Relaxed surfaces of HfTiLiLa3O9 (P-1)

Miller indices refer to the conventional cell with roughly a = 5.6 Å, b = 5.7 Å, c = 12.6 Å, alpha = 103.1°, beta = 102.9°, gamma = 90.0°. A slab's termination, or an adsorbate's site, needn't be the most stable one. Unless it was free, the lattice is the bulk crystal's, which may come from another functional.

A (001) slab (4 Hf, 12 La, 4 Li, 36 O and 4 Ti atoms), relaxed in r2SCAN with the first 24 atoms held:
60
Lattice="5.647 0 0 -0.0368 11.2413 0 0 0 27.7323" pbc="T T F"
O 4.321 3.925 12.022
O 1.506 4.468 12.038
O 4.303 9.546 12.022
O 1.487 10.089 12.038
O 5.297 0.511 13.544
O 5.279 6.132 13.544
O 2.513 2.293 13.588
O 2.495 7.914 13.588
La -0.001 2.817 13.866
La 2.878 5.557 13.872
La -0.019 8.438 13.866
La 2.86 11.177 13.872
O 4.164 3.919 15.32
O 1.476 4.323 15.316
O 4.146 9.54 15.32
O 1.457 9.944 15.316
Li 5.492 0.004 15.661
Li 5.474 5.625 15.661
Ti 2.632 2.807 15.772
Ti 2.614 8.428 15.772
O 1.054 1.658 15.943
O 1.036 7.279 15.943
O 3.759 1.256 15.955
O 3.741 6.877 15.955
O 0.973 1.55 8.044
O 3.782 6.865 8.042
La 2.191 0.171 9.231
La 4.996 8.231 9.243
La 5.372 2.775 9.294
La 2.541 5.631 9.291
O 2.924 3.348 9.584
O 0.106 5.051 9.573
O 2.827 9.111 9.62
O 0.012 10.525 9.615
O 3.795 1.112 11.038
O 0.996 1.628 11.047
O 3.801 6.773 11.039
O 0.955 7.286 11.049
Hf 2.677 2.796 11.547
Hf 2.583 8.47 11.532
Hf 5.404 11.177 11.547
Hf 5.498 5.603 11.561
La 2.39 0.015 17.47
La 2.372 5.638 17.471
O 2.674 3.22 17.626
O 5.535 5.053 17.574
O 2.655 8.84 17.628
O 5.515 10.676 17.575
La 5.276 2.694 17.753
La 5.258 8.317 17.753
O 3.894 1.005 19.112
O 3.876 6.626 19.111
O 1.116 1.087 19.241
O 1.101 6.703 19.244
Ti 5.319 5.537 19.326
Ti 5.301 11.158 19.326
Li 2.563 2.25 19.537
Li 2.543 7.869 19.54
O 5.203 3.855 19.873
O 5.189 9.475 19.871

A (02-1) slab (8 Hf, 24 La, 8 Li, 72 O and 8 Ti atoms), relaxed in r2SCAN:
120
Lattice="5.6207 0 0 -0.0283 24.1796 0 0 0 27.2534" pbc="T T F"
O 4.159 15.894 8.019
O 4.902 4.302 8.313
O 1.134 8.234 8.447
O 1.255 16.33 8.434
O 4.716 24.089 8.41
O 0.893 12.031 8.461
La 0.014 14.359 8.992
O 2.248 22.359 8.995
La 5.491 2.351 9.063
O 3.198 10.137 9.173
Ti 2.921 16.26 9.229
Li 3.143 4.346 9.348
O 3.141 2.048 9.396
La 0.101 6.087 9.404
Hf 2.584 12.075 9.436
Hf 3.003 24.174 9.369
Ti 2.616 8.103 9.525
O 2.443 14.127 9.521
O 2.496 6.226 9.642
La 5.548 9.959 9.553
O 3.268 18.113 9.62
La 0.086 22.196 9.567
La 0.029 17.821 9.672
Li 2.762 20.043 9.727
O 4.441 7.937 10.126
O 1.163 0.425 10.447
O 0.974 19.96 10.362
O 4.473 12.519 10.472
O 1.055 3.806 10.591
O 4.427 15.801 10.622
O 4.099 20.653 10.982
O 4.001 4.369 11.127
O 1.75 8.438 11.087
O 1.701 11.719 11.141
O 1.722 16.43 11.113
O 3.935 23.821 11.073
La 2.723 2.383 11.817
La 2.869 14.443 11.939
O 5.091 10.169 12.03
O 0.533 22.275 11.99
Ti 0.003 4.272 12.138
O 0.364 6.087 12.08
O 5.271 18.295 12.149
Ti 0.034 20.117 12.092
Hf 0.098 0.111 12.18
La 2.802 6.111 12.226
Hf 5.555 12.16 12.2
Li 0.083 16.106 12.176
La 2.856 18.06 12.235
O 5.146 2.105 12.252
Li 5.608 8.17 12.326
O 0.502 14.104 12.429
La 2.807 9.935 12.541
La 2.908 21.969 12.498
O 1.642 19.94 13.118
O 1.706 0.619 13.336
O 1.583 3.892 13.252
O 3.888 7.837 13.433
O 3.911 12.573 13.384
O 3.852 15.96 13.566
O 4.583 20.504 13.687
O 4.575 4.448 13.82
O 1.136 11.666 13.918
O 4.524 23.891 13.869
O 1.259 8.392 14.002
O 1.172 16.524 14.135
La 0.035 2.349 14.713
La 5.526 14.495 14.755
O 2.312 22.36 14.824
Li 2.856 4.114 14.928
La 0.04 6.173 15.027
O 3.317 10.179 15.001
La 5.578 18.404 15.019
Hf 2.908 0.124 15.053
Ti 2.839 8.013 15.115
Hf 2.744 12.174 15.074
O 3.164 18.169 15.104
Li 2.731 20.358 15.077
O 3.372 2.116 15.223
O 2.479 6.197 15.173
Ti 2.78 16.347 15.161
O 2.281 14.189 15.263
La 5.565 22.021 15.314
La 0.12 9.902 15.436
O 1.142 0.566 16.112
O 4.462 7.916 16.126
O 1.092 20.034 16.14
O 1.092 3.847 16.167
O 4.5 12.643 16.18
O 4.335 15.811 16.271
O 4.008 20.663 16.631
O 1.787 8.479 16.662
O 1.679 11.859 16.806
O 3.962 23.945 16.781
O 1.84 16.504 16.891
O 4.022 4.347 17.128
Li 0.052 16.421 17.526
O 0.346 6.058 17.612
O 5.167 18.351 17.634
La 2.785 18.643 17.582
La 2.915 2.326 17.7
Ti 0.226 4.181 17.728
La 2.728 14.268 17.687
O 0.371 22.337 17.732
Hf 0.258 0.21 17.818
La 2.741 6.197 17.849
Li 5.32 7.938 17.906
O 5.322 10.237 17.858
Hf 5.432 12.29 17.884
Ti 5.513 20.204 18.025
O 5.265 2.147 18.08
La 2.972 9.934 18.191
O 0.566 14.105 18.259
La 2.8 22.105 18.262
O 1.95 0.254 18.793
O 1.708 4.05 18.806
O 3.719 12.375 18.844
O 1.559 20.134 18.82
O 3.561 7.983 18.94
O 4.276 20.57 19.235

A (001) slab (2 Hf, 6 La, 2 Li, 18 O and 2 Ti atoms), relaxed in r2SCAN with the first 10 atoms held:
30
Lattice="5.6207 0 0 0.0185 5.647 0 0 0 26.2232" pbc="T T F"
O 1.302 1.49 12.035
O 1.715 4.177 12.038
Li 5.635 5.492 12.38
Ti 2.822 2.642 12.49
O 3.966 1.06 12.661
O 4.377 3.763 12.673
O 2.399 2.62 14.278
La 5.616 2.552 14.326
La 2.885 5.419 14.339
O 0.482 5.35 14.387
O 3.946 0.981 8.009
O 4.524 3.799 8.061
Hf 2.935 2.673 8.438
Hf 5.552 5.512 8.442
O 1.264 1.404 8.813
O 1.598 4.22 8.796
O 5.158 5.39 10.325
O 3.327 2.557 10.352
La 2.739 0.004 10.546
La 0.116 2.879 10.552
O 4.562 1.318 16.036
O 4.097 4.227 16.065
Ti 0.149 5.302 16.24
Li 2.752 2.437 16.252
O 1.682 0.735 16.564
O 1.119 3.698 16.604
La 5.426 2.281 18.01
La 2.971 4.982 18.019
O 5.265 5.528 18.261
O 3.314 2.79 18.56

A (20-1) slab (8 Hf, 24 La, 8 Li, 72 O and 8 Ti atoms), relaxed in r2SCAN:
120
Lattice="5.647 0 0 -0.3332 24.1773 0 0 0 26.6277" pbc="T T F"
O 1.404 3.938 7.92
O 3.313 8.076 8.107
O 3.317 16.351 8.061
O 1.504 20.096 8.075
O 1.644 24.138 8.221
O 3.54 11.957 8.268
O 5.098 22.069 8.465
La 2.676 21.973 8.811
La 2.61 2.213 8.91
O 0.03 6.143 8.896
La 2.797 14.417 8.879
Ti 0.044 4.367 9.047
La 2.626 6.203 8.964
La 2.51 9.897 9.037
O 5.292 14.143 8.967
Li 5.169 8.027 9.097
Li 5.163 16.243 9.079
La 2.556 18.136 9.139
Hf 5.266 12.153 9.191
Ti -0.038 20.118 9.155
Hf -0.102 23.961 9.182
O 3.865 4.147 9.309
O 0.073 10.136 9.305
O -0.074 18.257 9.334
O 0.008 1.784 9.378
O 3.812 20.24 9.929
O 1.515 12.444 10.265
O 3.754 23.607 10.317
O 1.579 15.846 10.351
O 1.557 7.837 10.463
O 0.884 4.283 10.695
O 0.826 20.465 10.693
O 0.825 23.55 10.844
O 4.334 7.814 10.905
O 4.279 16.125 10.888
O 4.497 12.251 10.989
O 2.608 1.918 11.218
O 2.853 10.043 11.444
O 2.463 18.129 11.565
La 0.037 14.418 11.708
La 5.407 9.83 11.808
La 0.198 2.234 11.895
La 0.018 6.148 11.94
Ti 2.72 7.964 11.949
Hf 2.644 12.074 11.917
Ti 2.639 16.328 11.899
La -0.174 18.115 11.87
Hf 2.538 24.15 11.909
Li 2.754 4.021 12.011
Li 2.444 20.118 12.041
La 5.021 21.869 11.986
O 2.636 6.102 12.278
O 2.631 14.103 12.309
O 2.7 22.216 12.563
O 4.526 0.483 13
O 1.017 16.364 12.973
O 4.495 3.799 13.055
O 1.151 8.396 13.083
O 1.054 11.559 13.118
O 4.316 19.79 13.081
O 1.631 0.539 13.51
O 1.533 3.703 13.545
O 3.682 16.487 13.547
O 3.837 8.3 13.573
O 3.805 11.616 13.627
O 1.334 19.912 13.654
O 5.298 14.06 14.065
O 0.049 5.997 14.349
O -0.279 22.173 14.319
Li -0.07 8.078 14.616
La 2.978 14.408 14.642
Li -0.093 16.158 14.587
Hf 0.04 0.025 14.711
Ti -0.035 4.135 14.678
La 2.667 5.951 14.687
La 2.486 9.865 14.733
Hf 5.461 12.126 14.719
Ti 5.359 19.949 14.729
La 2.925 2.269 14.82
La 2.525 18.161 14.758
La 2.314 21.858 14.919
O -0.112 18.147 15.063
O 5.478 2.055 15.184
O 0.077 10.181 15.41
O 3.501 24.025 15.638
O 3.997 4.285 15.723
O 3.719 20.151 15.739
O 1.527 12.726 15.784
O 1.8 7.816 15.933
O 1.525 15.811 15.935
O 1.127 4.262 16.165
O 4.244 12.669 16.31
O 0.772 20.431 16.276
O 0.837 23.833 16.363
O 4.186 16.037 16.699
O 2.612 1.963 17.323
O 4.466 7.952 17.318
O 2.676 10.315 17.25
O 2.425 18.019 17.294
Hf 2.453 12.315 17.445
Hf 2.732 24.123 17.436
Li 3.162 4.071 17.53
Ti 2.39 16.158 17.472
La -0.205 18.14 17.489
Li 2.835 20.033 17.549
La 0.174 2.202 17.591
Ti 2.64 7.732 17.58
La 0.058 5.896 17.663
O 2.655 5.956 17.731
La 0.075 9.886 17.718
La 5.201 21.86 17.749
O 2.707 22.133 17.661
La 5.323 14.303 17.817
O 2.901 14.207 18.162
O 4.791 0.141 18.36
O 0.707 12.139 18.407
O 5.018 4.023 18.52
O 0.847 16.181 18.553
O 4.682 19.925 18.567
O 1.28 8.161 18.708

A (011) slab (6 Hf, 18 La, 6 Li, 54 O and 6 Ti atoms), relaxed in r2SCAN with the first 43 atoms held:
90
Lattice="5.6207 0 0 -2.7968 14.8572 0 0 0 30.3955" pbc="T T F"
O 2.33 6.496 12.179
O 1.587 13.575 12.249
O -1.077 14.335 12.234
La 2.819 1.592 12.307
O 5.223 1.671 12.335
O 1.58 3.641 12.332
O 4.539 4.398 12.299
O -0.447 11.57 12.415
La 0.025 6.441 12.657
O -1.621 8.807 12.825
Li -2.727 14.812 13.386
Hf 0.055 9.849 13.477
Li 2.838 4.885 13.568
O 1.732 10.89 14.13
La 0.086 13.256 14.297
O 0.558 8.127 14.54
O 1.327 1.199 14.623
La 0.089 3.248 14.647
O 3.306 3.169 14.619
O 3.989 0.442 14.655
O 1.187 5.362 14.72
O 4.145 6.122 14.706
O -2.219 13.201 14.775
La 2.916 8.114 15.01
O -1.068 10.456 15.105
Ti 2.882 1.702 15.642
Hf 2.875 11.49 15.774
Ti 0.044 6.421 15.907
O 1.198 12.524 16.444
La 0.01 0.008 16.539
O 4.402 2.001 16.843
O 1.739 2.761 16.829
O 2.349 9.778 16.774
La 2.837 4.875 16.902
O -0.38 4.954 16.929
O 1.599 6.924 16.926
O -1.063 7.681 16.894
O -0.428 14.853 17.009
La 0.044 9.724 17.252
O -1.603 12.09 17.419
Li 0.088 3.238 17.981
Hf 0.074 13.131 18.072
Li 2.856 8.168 18.163
O -0.041 8.399 8.113
Hf 0.26 6.758 9.082
Li 2.819 1.618 9.368
O 2.083 7.093 9.578
La -0.109 10.185 9.593
O 0.428 4.82 9.828
O 0.531 14.832 10.05
O 1.182 12.015 10.117
O -1.519 12.764 10.109
O 1.182 1.99 10.18
O 3.984 2.795 10.208
O 3.386 9.896 10.219
La -2.733 14.783 10.415
La 2.79 4.797 10.576
O -0.932 7.217 10.557
Ti 0.066 13.264 10.942
Ti -0.03 3.123 11.161
Hf 2.87 8.216 11.166
O 1.137 9.185 11.747
La 2.794 11.555 11.921
O 1.684 14.272 18.723
La 2.942 1.602 18.9
O 0.583 11.368 19.06
O 3.322 6.526 19.22
La 0.148 6.571 19.163
O 0.662 1.677 19.343
O 3.962 3.754 19.338
O 1.175 8.578 19.289
O 1.374 4.439 19.353
O -1.505 9.422 19.371
La 2.917 11.542 19.672
O -1.121 13.705 19.696
Ti 2.928 5.15 20.298
Hf 0.025 0.028 20.499
Ti 0.047 9.837 20.622
O 4.187 1.347 21.021
La -0.061 3.232 20.993
La 2.859 8.254 21.169
O 2.043 13.203 21.294
O 1.693 6.098 21.385
O 1.724 10.176 21.359
O -0.957 11.176 21.414
O 4.409 5.239 21.478
O -0.411 8.242 21.544
La -0.136 13.355 21.849
O 1.312 0.333 21.965
Li 0.026 6.52 22.147

A (10-2) slab (6 Hf, 18 La, 6 Li, 54 O and 6 Ti atoms), relaxed in r2SCAN with the first 37 atoms held:
90
Lattice="5.647 0 0 2.6845 14.7467 0 0 0 30.1518" pbc="T T F"
La 8.101 14.441 12.146
O 3.016 0.293 12.429
O 5.531 5.161 12.428
O 2.722 10.086 12.351
Li 2.863 8.172 13.117
Hf 5.665 3.219 13.171
Li 5.505 13.013 13.226
O 5.8 1.277 13.915
O 2.668 6.145 13.914
O 5.646 11.099 13.992
La 5.914 6.744 14.197
La 2.799 11.423 14.349
O 3.992 3.495 14.356
O 4.512 8.634 14.381
O 7.238 13.489 14.421
La 2.667 1.349 14.504
O 7.2 8.869 14.71
O 4.296 13.73 14.744
O 1.16 3.793 14.811
Ti 5.668 9.876 15.363
Hf 2.851 4.829 15.475
Ti 2.718 14.528 15.588
O 4.542 5.864 16.14
O 4.149 0.788 16.24
O 4.09 10.674 16.207
La 3.035 8.308 16.446
O 6.795 10.914 16.53
O 1.19 1.023 16.569
O 1.711 6.162 16.595
La 5.588 12.981 16.602
La 5.435 2.913 16.753
O 3.035 3.512 17.037
O 5.549 8.38 17.035
O 2.741 13.305 16.958
Li 2.882 11.391 17.724
Li 2.839 1.485 17.834
Hf 5.684 6.438 17.779
O 5.723 2.059 7.857
O 3.567 13.393 8.243
Hf 5.68 0.333 8.682
Li 5.52 9.77 9.013
La 5.912 3.748 9.358
O 5.207 8.034 9.369
O 4.027 0.172 9.772
O 2.436 3.241 9.757
O 4.399 5.458 9.935
La 2.706 8.076 9.863
O 7.114 10.166 9.887
La 5.17 13.001 9.891
O 1.49 5.998 9.992
O 4.208 10.668 10.011
O 1.226 0.508 10.244
Ti 5.512 6.762 10.631
Hf 2.886 1.702 10.9
Ti 2.628 11.198 10.956
O 4.715 2.547 11.41
O 6.865 12.364 11.481
O 3.964 7.532 11.653
La 2.942 5.026 11.773
O 3.84 12.571 11.814
O 6.674 7.808 11.887
La 5.475 9.75 12.021
O 1.887 2.825 12.325
O 5.786 4.495 18.508
O 2.678 9.343 18.474
O 5.485 14.39 18.642
La 5.95 9.867 18.902
La 2.884 14.625 18.944
O 4.058 6.745 19.007
O 4.667 1.843 19.072
La 2.688 4.682 19.083
O 4.563 11.865 19.064
O 1.737 2.246 19.269
O 7.185 12.132 19.423
O 6.83 6.976 19.45
Ti 5.694 13.21 19.974
Hf 2.86 8.105 20.227
Ti 5.841 2.967 20.291
O 4.395 9.362 20.671
O 4.202 3.805 20.851
La 3.125 11.253 20.896
La 3.037 1.641 21.01
O 1.252 4.307 21.001
O 7.291 9.514 20.996
O 6.889 14.293 21.024
O 4.185 13.594 21.06
La 5.379 6.09 21.218
O 0.491 1.652 21.526
O 3.312 6.743 21.623
Li 2.858 14.639 21.895
